Relaxed point defects in Ba3Nb2O7 (I4/mmm)

Each is one defect in a periodic cell, named by the atoms that it adds and removes. Nearby atoms may have rearranged, and its site needn't be the most stable one. Unless it was free, the lattice is the bulk crystal's, which may come from another functional.

One O vacancy (Ba27Nb18O62), relaxed in r2SCAN:
107
Lattice="12.2788 0 0 -6.1394 -6.1394 10.8284 0 -24.5576 21.6568" pbc="T T T"
Nb 2.052 -2.052 2.047
Nb 10.227 -2.052 2.047
O 0 -2.049 2.045
O 4.093 -2.048 2.049
O 8.186 -2.048 2.049
Nb 6.139 -2.045 2.054
Ba 0 -4.085 4.017
Ba 4.093 -4.093 4.013
Ba 8.186 -4.093 4.013
O 0 -4.122 6.695
O 4.11 -4.11 6.694
O 8.168 -4.11 6.694
Ba 2.044 -6.139 6.806
Ba 6.139 -6.139 6.803
Ba 10.235 -6.139 6.806
Nb 0 -8.193 8.76
O 2.046 -8.185 8.766
Nb 4.097 -8.182 8.768
O 6.139 -8.186 8.775
Nb 8.182 -8.182 8.768
O 10.233 -8.185 8.766
O 0 -6.139 8.784
O 4.092 -6.139 8.775
O 8.186 -6.139 8.775
O 4.089 -12.279 10.828
O 8.19 -12.279 10.828
Ba 2.042 -10.237 10.82
Ba 6.139 -10.236 10.821
Ba 10.237 -10.237 10.82
O 0 -8.19 10.828
O 4.09 -8.189 10.823
O 8.189 -8.189 10.823
Ba -2.043 -6.139 10.821
Ba 2.043 -6.139 10.821
Ba 6.139 -6.139 10.82
O 0 -12.279 10.87
O 0 -14.327 12.888
O 4.092 -14.326 12.878
O 8.187 -14.326 12.878
O -2.048 -12.279 12.888
Nb 0 -12.279 12.888
O 2.048 -12.279 12.888
Nb 4.094 -12.279 12.883
O 6.139 -12.279 12.879
Nb 8.185 -12.279 12.883
O -4.092 -10.232 12.878
O 0 -10.231 12.888
O 4.092 -10.232 12.878
Ba -2.047 -14.326 14.842
Ba 2.047 -14.326 14.842
Ba 6.139 -14.333 14.846
O 0 -16.374 14.946
O 4.086 -16.365 14.939
O 8.193 -16.365 14.939
O -4.095 -12.279 14.946
O 0 -12.279 14.947
O 4.095 -12.279 14.946
O 2.018 -18.418 17.524
O 10.261 -18.418 17.524
O -2.029 -14.308 17.523
O 2.029 -14.308 17.523
O 6.139 -14.296 17.524
Ba 0 -16.374 17.634
Ba 4.054 -16.333 17.638
Ba 8.224 -16.333 17.638
O 2.046 -20.464 19.594
O 6.139 -20.475 19.572
O 10.233 -20.464 19.594
Nb -2.053 -18.418 19.588
O 0 -18.418 19.612
Nb 2.053 -18.418 19.588
O 4.082 -18.418 19.572
Nb 6.139 -18.418 19.592
O 8.197 -18.418 19.572
O -2.046 -16.372 19.594
O 2.046 -16.372 19.594
O 6.139 -16.361 19.572
Ba 0 -20.461 21.65
Ba 4.098 -20.46 21.648
Ba 8.181 -20.46 21.648
O 2.049 -22.508 21.651
O 6.139 -22.507 21.657
O 10.23 -22.508 21.651
O -2.049 -24.558 23.702
O 2.049 -24.558 23.702
O 6.139 -24.558 23.707
O -4.093 -22.51 23.706
Nb -2.052 -22.506 23.704
O 0 -22.509 23.702
Nb 2.052 -22.506 23.704
O 4.093 -22.51 23.706
Nb 6.139 -22.512 23.711
Ba 0 -24.558 25.596
Ba -4.085 -24.558 25.674
Ba 4.085 -24.558 25.674
O -2.054 -26.611 25.768
O 2.054 -26.611 25.768
O 6.139 -26.602 25.774
Ba -2.085 -26.643 28.466
Ba 2.085 -26.643 28.466
Ba 6.139 -26.602 28.462
Nb -4.097 -28.655 30.425
O -2.046 -28.651 30.422
O 2.046 -28.651 30.422
Nb 4.097 -28.655 30.425
Nb 0 -28.644 30.417
O 6.139 -28.65 30.431
